Relaxed crystal structures

GaClF2 (C2/m), relaxed in r2SCAN+rVV10:
{"group": "C2/m", "cell": {"a": 5.027, "b": 9.911, "c": 5.217, "beta": 100.44}, "sites": [["Ga", "4g", 0, 0.1672, 0], ["Cl", "4i", 0.217, 0, 0.2675], ["F", "8j", 0.2207, 0.3046, 0.2004]]}

K3GaF6 (Fm-3m), relaxed in r2SCAN+rVV10:
{"group": "Fm-3m", "cell": {"a": 8.643}, "sites": [["Ga", "4a", 0, 0, 0], ["K", "4b", 0.5, 0.5, 0.5], ["K", "8c", 0.25, 0.25, 0.25], ["F", "24e", 0.2185, 0, 0]]}

K2GaF5 (P4/mmm), relaxed in r2SCAN+rVV10:
{"group": "P4/mmm", "cell": {"a": 5.835, "c": 3.847}, "sites": [["Ga", "1a", 0, 0, 0], ["K", "2e", 0, 0.5, 0.5], ["F", "1b", 0, 0, 0.5], ["F", "4j", 0.2264, 0.2264, 0]]}

KGaF3 (P-3m1), relaxed in r2SCAN+rVV10:
{"group": "P-3m1", "cell": {"a": 5.735, "c": 6.672}, "sites": [["Ga", "2c", 0, 0, 0.1785], ["K", "2d", "1/3", "2/3", 0.6025], ["F", "6i", 0.1623, 0.8377, 0.3042]]}

KGaF4 (I-42m), relaxed in r2SCAN+rVV10:
{"group": "I-42m", "cell": {"a": 5.457, "c": 6.801}, "sites": [["Ga", "2a", 0, 0, 0], ["K", "2b", 0, 0, 0.5], ["F", "8i", 0.1858, 0.1858, 0.1554]]}

K3GaF4 (R3m), relaxed in r2SCAN+rVV10:
{"group": "R3m", "cell": {"a": 7.529, "c": 8.974}, "sites": [["Ga", "3a", 0, 0, 0.06], ["K", "9b", 0.5005, 0.4995, 0.0684], ["F", "9b", 0.5434, 0.4566, 0.5262], ["F", "3a", 0, 0, 0.5671]]}

Ga2HfF6 (R-3), relaxed in r2SCAN+rVV10:
{"group": "R-3", "cell": {"a": 4.932, "c": 21.18}, "sites": [["Hf", "3a", 0, 0, 0], ["Ga", "6c", 0, 0, 0.2093], ["F", "18f", 0.3377, 0.3149, 0.0562]]}

K4GaF5 (P1), relaxed in r2SCAN+rVV10:
{"group": "P1", "cell": {"a": 6.34, "b": 6.461, "c": 5.345, "alpha": 65.69, "beta": 65.06, "gamma": 79.14}, "sites": [["Ga", "1a", 0.02, 0.06, 0.01], ["K", "1a", 0.4066, 0.2021, 0.2891], ["K", "1a", 0.609, 0.8165, 0.8836], ["K", "1a", 0.8115, 0.4211, 0.4759], ["K", "1a", 0.1916, 0.6383, 0.6831], ["F", "1a", 0.3675, 0.2124, 0.8128], ["F", "1a", 0.8223, 0.3919, 0.992], ["F", "1a", 0.0007, 0.0309, 0.3928], ["F", "1a", 0.5904, 0.8007, 0.4064], ["F", "1a", 0.2238, 0.5951, 0.1952]]}

KGaF3 (R-3m), relaxed in r2SCAN+rVV10:
{"group": "R-3m", "cell": {"a": 5.843, "c": 16.18}, "sites": [["K", "6c", 0, 0, 0.2342], ["Ga", "3a", 0, 0, 0], ["Ga", "3b", 0, 0, 0.5], ["F", "18h", 0.1542, 0.8458, 0.5666]]}

Ba2GaF7 (C2/m), relaxed in r2SCAN+rVV10:
{"group": "C2/m", "cell": {"a": 15.932, "b": 4.064, "c": 5.091, "beta": 70.76}, "sites": [["Ga", "2a", 0, 0, 0], ["Ba", "4i", 0.6608, 0, 0.3487], ["F", "2b", 0, 0.5, 0], ["F", "4i", 0.1065, 0, 0.7054], ["F", "4i", 0.0663, 0, 0.2374], ["F", "4i", 0.2691, 0, 0.2148]]}

Ra2GaF7 (C2/m), relaxed in r2SCAN+rVV10:
{"group": "C2/m", "cell": {"a": 16.403, "b": 4.151, "c": 5.136, "beta": 71.54}, "sites": [["Ga", "2a", 0, 0, 0], ["Ra", "4i", 0.6577, 0, 0.3504], ["F", "2b", 0, 0.5, 0], ["F", "4i", 0.1042, 0, 0.7195], ["F", "4i", 0.0612, 0, 0.2453], ["F", "4i", 0.2677, 0, 0.2202]]}
